Relaxed structures: P63/mmc AgCoO2(0001) on P63/mmc WSe2(0001)

4 cells of AgCoO2(0001) on 3 of WSe2(0001), with [11-20] along [1-100]; the film is strained by +0.1% and +0.1% in the plane and +0.3% along its normal. The learned potential PET-MAD placed the film on the substrate, for up to three pairs of terminations. DFT then relaxed up to 6 Å on each side of the interface, with the rest of the substrate held and the rest of the film rigid, and the same atoms of each slab alone.

The interface (16 Ag, 16 Co, 32 O, 24 Se and 12 W atoms), relaxed in r2SCAN+rVV10:
100
Lattice="0 5.7146 0 -4.949 -2.8573 0 0 0 64" pbc="T T F"
Se -4.942 0.946 7.29
Se -1.643 0.946 7.29
Se -3.293 3.803 7.29
W -4.945 -0.959 8.953
W -3.296 1.898 8.953
W -1.646 4.755 8.953
Se -4.945 0.945 10.614
Se -1.646 0.945 10.614
Se -3.295 3.802 10.614
Se -1.65 -0.952 13.93
Se -3.299 1.905 13.93
Se 0 1.905 13.93
W -3.299 -1.905 15.596
W -1.65 0.952 15.596
W 0 3.81 15.596
Se -1.65 -0.952 17.262
Se -3.299 1.905 17.262
Se 0 1.905 17.262
Se -3.299 -1.905 20.471
Se -1.65 0.952 20.471
Se 0 3.81 20.471
W -1.65 -0.952 22.137
W -3.299 1.905 22.137
W 0 1.905 22.137
Se -3.299 -1.905 23.804
Se -1.65 0.952 23.804
Se 0 3.81 23.804
Se -1.681 -0.885 27.07
Se -3.334 1.975 27.079
Se -0.037 1.976 27.121
W -3.293 -1.85 28.757
W -1.721 0.994 28.759
W -0.038 3.925 28.764
Se -0.037 1.969 30.36
Se -1.687 -0.884 30.465
Se -3.327 1.986 30.454
Ag -0.053 1.973 32.79
Ag -3.123 2.38 32.993
O -2.299 1.01 34.71
O -4.74 2.42 34.708
O -2.317 3.8 34.715
O -4.774 -0.457 34.778
Co -1.47 -0.45 35.63
Co -3.94 -1.888 35.7
Co -3.939 0.99 35.682
Co -1.481 2.407 35.7
O -3.103 -0.446 36.63
O -0.656 0.962 36.639
O -3.123 2.402 36.645
O -0.651 3.853 36.63
Ag -3.122 -0.451 38.736
Ag -0.647 0.977 38.736
Ag -3.122 2.406 38.736
Ag -0.647 3.835 38.736
O -3.121 -0.45 40.846
O -0.647 0.979 40.846
O -3.121 2.407 40.846
O -0.647 3.836 40.846
Co -3.946 -1.878 41.805
Co -1.471 -0.449 41.805
Co -3.946 0.979 41.805
Co -1.471 2.408 41.805
O -4.771 -0.449 42.764
O -2.297 0.979 42.764
O -4.771 2.408 42.764
O -2.297 3.837 42.764
Ag -4.768 -0.446 44.873
Ag -2.294 0.982 44.873
Ag -4.768 2.411 44.873
Ag -2.294 3.84 44.873
O -4.768 -0.448 46.981
O -2.293 0.981 46.981
O -4.768 2.41 46.981
O -2.293 3.838 46.981
Co -3.944 -1.877 47.941
Co -1.47 -0.449 47.941
Co -3.944 0.98 47.941
Co -1.47 2.409 47.941
O -3.119 -0.45 48.901
O -0.645 0.979 48.901
O -3.119 2.408 48.901
O -0.645 3.836 48.901
Ag -3.122 -0.451 51.01
Ag -0.647 0.977 51.01
Ag -3.122 2.406 51.01
Ag -0.647 3.835 51.01
O -3.139 -0.451 53.12
O -0.633 0.977 53.103
O -3.139 2.406 53.12
O -0.633 3.835 53.103
Co -1.477 -0.451 54.025
Co -1.477 2.407 54.025
Co -3.947 -1.879 54.08
Co -3.947 0.978 54.08
O -4.803 -0.451 55.021
O -2.27 0.979 54.979
O -4.803 2.407 55.021
O -2.27 3.836 54.979
Ag -0.803 0.989 56.705
Ag -0.803 3.846 56.705

The strained slab of P63/mmc AgCoO2(0001) alone (16 Ag, 16 Co and 32 O atoms), relaxed in r2SCAN+rVV10:
64
Lattice="0 5.7146 0 -4.949 -2.8573 0 0 0 38.4" pbc="T T F"
Ag -0.584 1.094 7.315
Ag -3.058 2.523 7.315
O -2.291 0.999 9.039
O -4.766 2.428 9.039
O -4.792 -0.474 9.064
O -2.317 3.812 9.064
Co -3.952 -1.877 10.02
Co -1.481 -0.455 9.979
Co -3.955 0.974 9.98
Co -1.478 2.408 10.02
O -3.124 -0.443 10.951
O -0.661 0.966 10.964
O -3.135 2.395 10.964
O -0.65 3.843 10.95
Ag -3.13 -0.453 13.062
Ag -0.655 0.975 13.062
Ag -3.13 2.404 13.062
Ag -0.655 3.833 13.062
O -3.13 -0.452 15.171
O -0.655 0.977 15.171
O -3.13 2.405 15.171
O -0.655 3.834 15.171
Co -3.954 -1.88 16.131
Co -1.48 -0.451 16.131
Co -3.954 0.977 16.131
Co -1.48 2.406 16.131
O -4.78 -0.451 17.09
O -2.305 0.977 17.09
O -4.78 2.406 17.09
O -2.305 3.835 17.09
Ag -4.777 -0.448 19.199
Ag -2.302 0.98 19.199
Ag -4.777 2.409 19.199
Ag -2.302 3.838 19.199
O -4.776 -0.45 21.307
O -2.302 0.979 21.307
O -4.776 2.408 21.307
O -2.302 3.837 21.307
Co -3.953 -1.879 22.267
Co -1.478 -0.451 22.267
Co -3.953 0.978 22.267
Co -1.478 2.407 22.267
O -3.128 -0.452 23.227
O -0.653 0.977 23.227
O -3.128 2.406 23.227
O -0.653 3.834 23.227
Ag -3.13 -0.453 25.336
Ag -0.655 0.975 25.336
Ag -3.13 2.404 25.336
Ag -0.655 3.833 25.336
O -3.148 -0.453 27.446
O -0.642 0.975 27.428
O -3.148 2.404 27.446
O -0.642 3.833 27.428
Co -3.955 -1.882 28.405
Co -1.486 -0.453 28.351
Co -3.955 0.976 28.405
Co -1.486 2.405 28.351
O -4.811 -0.453 29.347
O -2.278 0.976 29.305
O -4.811 2.405 29.347
O -2.278 3.834 29.305
Ag -0.812 0.987 31.031
Ag -0.812 3.844 31.031
